Relaxed structures: Fm-3m Th(111) on Pnma NiSi(111)

7 cells of Th(111) on 2 of NiSi(111), with [1-21] along [1-10]; the film is strained by +2.1% and −2.7% in the plane and +0.6% along its normal. The learned potential PET-MAD placed the film on the substrate, for up to three pairs of terminations. DFT then relaxed up to 6 Å on each side of the interface, with the rest of the substrate held and the rest of the film rigid, and the same atoms of each slab alone.

The interface (Ni40Si40Th28), relaxed in r2SCAN+rVV10:
108
Lattice="6.0976 0 0 2.4637 12.4527 0 0 0 35.84" pbc="T T F"
Si 3.081 2.707 7.125
Si 7.362 8.934 7.125
Si 0.781 0.235 7.305
Ni 4.714 1.145 7.317
Si 1.303 5.717 7.294
Si 5.062 6.461 7.305
Ni 2.897 7.371 7.317
Si 5.584 11.944 7.294
Ni 3.524 4.868 7.566
Ni 7.805 11.094 7.566
Si 5.37 3.432 7.696
Si 3.553 9.659 7.696
Ni 1.428 3.71 8.433
Ni 5.708 9.936 8.433
Ni 2.388 1.226 8.753
Ni 6.668 7.452 8.753
Si 4.646 1.576 9.498
Si 2.829 7.802 9.498
Ni 0.241 0.023 9.665
Ni 4.521 6.249 9.665
Si 3.125 4.47 9.812
Si 6.778 5.456 9.848
Si 7.406 10.696 9.812
Si 4.961 11.682 9.848
Ni 5.377 3.718 10.063
Ni 3.56 9.944 10.063
Si 0.983 2.192 10.21
Si 5.264 8.418 10.21
Ni 3.217 2.489 10.983
Ni 7.498 8.715 10.983
Ni 4.185 0.007 11.218
Ni 2.368 6.234 11.218
Si 0.335 0.31 11.945
Si 4.616 6.536 11.945
Ni 6.324 5.009 12.156
Ni 4.508 11.235 12.156
Si 4.916 3.246 12.3
Si 3.099 9.472 12.3
Si 2.475 4.249 12.359
Si 6.756 10.476 12.359
Ni 1.067 2.486 12.502
Ni 5.347 8.712 12.502
Si 2.776 0.959 12.713
Si 7.056 7.185 12.713
Ni 5.029 1.267 13.444
Ni 3.203 7.483 13.422
Ni 4.187 5.002 13.692
Ni 2.366 11.239 13.698
Si 6.434 5.274 14.449
Si 4.587 11.538 14.468
Ni 6.299 10.004 14.605
Ni 2.057 3.769 14.659
Si 0.624 2 14.849
Si 4.903 8.226 14.794
Si 2.454 9.24 14.829
Si 4.314 3.024 14.872
Ni 2.867 1.261 14.993
Ni 7.16 7.47 14.981
Si 2.797 5.971 15.188
Si 7.059 12.201 15.19
Ni 5.044 6.22 15.936
Ni 0.73 0.003 16.01
Ni 6.018 3.744 16.246
Ni 4.129 9.97 16.188
Si 2.221 4.185 16.922
Si 6.399 10.395 16.852
Ni 3.843 2.613 17.127
Ni 2.028 8.825 17.102
Si 2.36 0.899 17.331
Si 6.745 7.073 17.3
Si 4.272 7.954 17.3
Ni 4.571 0.067 17.471
Si 5.962 1.784 17.507
Ni 2.859 6.304 17.479
Si 4.643 4.748 17.817
Si 2.59 10.943 17.759
Ni 4.811 11.31 18.218
Ni 6.832 5.099 18.327
Ni 5.912 8.895 18.446
Ni 1.614 2.724 18.497
Th 3.073 8.939 19.926
Th 3.536 1.627 20.049
Th 0.53 0.125 20.207
Th 2.949 5.168 20.228
Th 5.957 6.998 20.322
Th 6.193 10.739 20.379
Th 6.125 3.551 20.522
Th 2.36 3.469 23.212
Th 2.16 7.087 23.156
Th 5.085 8.808 23.184
Th 8.078 10.605 23.221
Th 4.95 12.413 23.243
Th 5.449 1.701 23.293
Th 5.27 5.285 23.282
Th 1.4 1.505 26.138
Th 4.365 3.284 26.138
Th 1.232 5.063 26.138
Th 4.198 6.842 26.138
Th 7.163 8.621 26.138
Th 4.03 10.4 26.138
Th 6.996 12.179 26.138
Th 2.741 0.385 28.957
Th 5.706 2.164 28.957
Th 2.574 3.943 28.957
Th 5.539 5.722 28.957
Th 2.407 7.501 28.957
Th 5.372 9.28 28.957
Th 2.24 11.059 28.957

The strained slab of Fm-3m Th(111) alone (Th28), relaxed in r2SCAN+rVV10:
28
Lattice="6.0976 0 0 2.4637 12.4527 0 0 0 21.6" pbc="T T F"
Th 3.45 1.777 6.401
Th 6.416 3.556 6.401
Th 3.283 5.335 6.401
Th 6.248 7.114 6.401
Th 3.116 8.893 6.401
Th 6.081 10.671 6.401
Th 2.949 12.45 6.401
Th 5.532 1.74 9.289
Th 2.4 3.519 9.289
Th 5.365 5.298 9.289
Th 2.233 7.077 9.289
Th 5.198 8.856 9.289
Th 8.163 10.635 9.289
Th 5.031 12.414 9.289
Th 1.437 1.464 12.206
Th 4.402 3.243 12.206
Th 1.27 5.022 12.206
Th 4.235 6.801 12.206
Th 7.2 8.58 12.206
Th 4.068 10.359 12.206
Th 7.033 12.138 12.206
Th 2.779 0.344 15.025
Th 5.744 2.123 15.025
Th 2.611 3.902 15.025
Th 5.577 5.681 15.025
Th 2.444 7.46 15.025
Th 5.41 9.239 15.025
Th 2.277 11.018 15.025

The interface (Ni40Si40Th28), relaxed in r2SCAN+rVV10:
108
Lattice="6.0976 0 0 2.4637 12.4527 0 0 0 35.84" pbc="T T F"
Ni 2.74 0.942 7.012
Ni 7.02 7.168 7.012
Si 4.907 1.406 7.302
Si 3.09 7.633 7.302
Si 6.986 5.046 7.488
Si 5.169 11.272 7.488
Si 3.219 4.424 7.63
Ni 4.796 6.068 7.621
Si 7.499 10.65 7.63
Ni 2.979 12.294 7.621
Ni 5.401 3.553 7.883
Ni 3.584 9.779 7.883
Si 1.106 2.139 7.958
Si 5.387 8.365 7.958
Ni 3.313 2.45 8.819
Ni 7.594 8.677 8.819
Ni 2.422 6.186 9.029
Ni 6.703 12.412 9.029
Si 0.356 0.308 9.78
Si 4.637 6.534 9.78
Ni 6.357 5 9.926
Ni 4.54 11.226 9.926
Si 4.959 3.247 10.138
Si 2.502 4.207 10.142
Si 3.142 9.473 10.138
Si 6.783 10.433 10.142
Ni 1.093 2.459 10.31
Ni 5.373 8.685 10.31
Si 2.802 0.918 10.5
Si 7.083 7.145 10.5
Ni 5.034 1.245 11.254
Ni 3.217 7.471 11.254
Ni 4.192 4.991 11.517
Ni 2.376 11.217 11.517
Si 6.433 5.287 12.225
Si 4.616 11.514 12.225
Ni 2.044 3.76 12.436
Ni 6.324 9.986 12.436
Si 0.635 1.997 12.579
Si 4.292 3 12.639
Si 4.916 8.223 12.579
Si 2.475 9.226 12.639
Ni 2.884 1.237 12.782
Ni 7.164 7.463 12.782
Si 2.776 5.936 12.993
Si 7.056 12.162 12.993
Ni 0.756 0.023 13.729
Ni 5.027 6.227 13.716
Ni 5.995 3.767 13.98
Ni 4.171 9.994 13.966
Si 6.437 10.271 14.722
Si 2.116 4.059 14.777
Ni 3.837 2.532 14.929
Si 4.319 7.989 15.044
Ni 2.06 8.743 14.984
Si 2.424 0.771 15.133
Si 6.118 1.797 15.149
Si 6.719 6.972 15.124
Ni 4.714 0.043 15.211
Ni 2.86 6.227 15.257
Si 4.601 4.714 15.49
Si 2.764 10.936 15.481
Ni 4.999 11.198 16.211
Ni 6.842 5.024 16.332
Ni 1.684 2.487 16.547
Ni 5.984 8.74 16.456
Si 3.901 2.845 17.239
Ni 3.808 7.607 17.221
Si 2.109 9.077 17.313
Si 6.692 12.217 17.398
Ni 5.699 1.397 17.483
Ni 4.549 5.111 17.713
Si 2.306 6.071 17.655
Ni 2.762 11.307 17.746
Si 1.881 0.451 17.786
Si 5.971 6.864 17.806
Si 6.206 3.546 18.036
Si 4.513 9.641 18.006
Ni 2.338 4.001 18.415
Ni 6.669 10.231 18.397
Th 3.736 7.077 20.123
Th 3.998 0.053 20.263
Th 0.951 1.793 20.291
Th 4.015 3.503 20.392
Th 6.817 5.378 20.368
Th 6.582 8.781 20.447
Th 3.448 10.71 20.485
Th 2.954 1.724 23.319
Th 5.92 3.479 23.346
Th 2.8 5.282 23.293
Th 5.737 7.032 23.329
Th 2.639 8.777 23.308
Th 5.607 10.618 23.335
Th 2.457 12.391 23.331
Th 4.993 1.548 26.216
Th 1.86 3.326 26.216
Th 4.825 5.105 26.216
Th 1.693 6.884 26.216
Th 4.658 8.663 26.216
Th 7.623 10.442 26.216
Th 4.491 12.221 26.216
Th 0.237 0.428 29.036
Th 3.202 2.207 29.036
Th 6.167 3.986 29.036
Th 3.035 5.764 29.036
Th 6 7.544 29.036
Th 2.867 9.322 29.036
Th 5.833 11.101 29.036

The interface (Ni40Si40Th28), relaxed in r2SCAN+rVV10:
108
Lattice="6.0976 0 0 2.4637 12.4527 0 0 0 35.84" pbc="T T F"
Ni 1.601 3.507 6.849
Ni 5.882 9.733 6.849
Ni 2.669 1.095 7.245
Ni 6.949 7.321 7.245
Si 4.823 1.474 7.608
Si 3.006 7.7 7.608
Si 6.86 5.252 7.909
Si 5.043 11.479 7.909
Si 3.239 4.412 7.963
Ni 4.702 6.112 7.976
Si 7.52 10.638 7.963
Ni 2.885 12.338 7.976
Ni 5.396 3.598 8.264
Ni 3.579 9.825 8.264
Si 1.026 2.068 8.4
Si 5.306 8.295 8.4
Ni 3.312 2.448 9.201
Ni 7.593 8.675 9.201
Ni 2.393 6.184 9.329
Ni 6.674 12.41 9.329
Si 0.337 0.284 10.166
Si 4.617 6.51 10.166
Ni 6.358 5.004 10.305
Ni 4.541 11.231 10.305
Si 4.96 3.248 10.501
Si 2.504 4.221 10.494
Si 3.143 9.474 10.501
Si 6.785 10.447 10.494
Ni 1.095 2.46 10.674
Ni 5.375 8.687 10.674
Si 2.808 0.916 10.864
Si 7.089 7.143 10.864
Ni 5.029 1.247 11.62
Ni 3.212 7.473 11.62
Ni 4.19 4.987 11.888
Ni 2.373 11.213 11.888
Si 6.433 5.287 12.594
Si 4.616 11.514 12.594
Ni 2.044 3.76 12.805
Ni 6.324 9.986 12.805
Si 0.635 1.997 12.948
Si 4.916 8.223 12.948
Si 4.292 3 13.008
Si 2.475 9.226 13.008
Ni 2.884 1.237 13.151
Ni 7.164 7.463 13.151
Si 2.758 5.913 13.382
Si 7.05 12.157 13.364
Ni 0.746 0.017 14.088
Ni 5.018 6.217 14.077
Ni 5.992 3.762 14.35
Ni 4.173 10.003 14.318
Si 6.428 10.282 15.067
Si 2.138 4.03 15.162
Ni 2.055 8.735 15.293
Ni 3.872 2.528 15.404
Si 4.315 7.99 15.384
Si 2.418 0.792 15.483
Si 6.109 1.771 15.519
Si 6.73 6.968 15.462
Ni 4.678 0.008 15.623
Ni 2.881 6.201 15.646
Si 2.741 10.915 15.826
Si 4.622 4.697 15.874
Ni 4.978 11.213 16.544
Ni 6.907 5.063 16.713
Ni 6.013 8.778 16.79
Ni 1.691 2.496 16.938
Ni 3.879 7.565 17.543
Si 2.136 9.034 17.587
Ni 5.643 1.304 17.787
Si 3.799 2.79 17.874
Si 6.721 11.812 17.864
Si 1.886 0.462 18.073
Ni 4.69 5.179 18.052
Si 2.536 5.809 18.084
Si 6.115 6.941 18.1
Ni 2.799 11.244 18.087
Si 6.19 3.528 18.287
Si 4.497 9.654 18.265
Th 6.915 9.412 20.147
Th 4.365 0.617 20.434
Th 3.869 7.476 20.363
Th 1.333 2.18 20.479
Th 4.094 3.982 20.642
Th 7.015 5.67 20.586
Th 3.859 11.185 20.735
Th 6.055 7.544 23.433
Th 5.937 11.047 23.447
Th 3.276 2.148 23.539
Th 6.251 3.917 23.54
Th 3.118 5.737 23.529
Th 2.905 9.218 23.483
Th 0.304 0.385 23.565
Th 2.357 0.19 26.407
Th 5.322 1.969 26.407
Th 2.189 3.748 26.407
Th 5.155 5.527 26.407
Th 2.022 7.306 26.407
Th 4.987 9.085 26.407
Th 7.953 10.864 26.407
Th 0.566 0.849 29.226
Th 3.531 2.628 29.226
Th 6.496 4.407 29.226
Th 3.364 6.186 29.226
Th 6.329 7.965 29.226
Th 3.197 9.744 29.226
Th 6.162 11.523 29.226
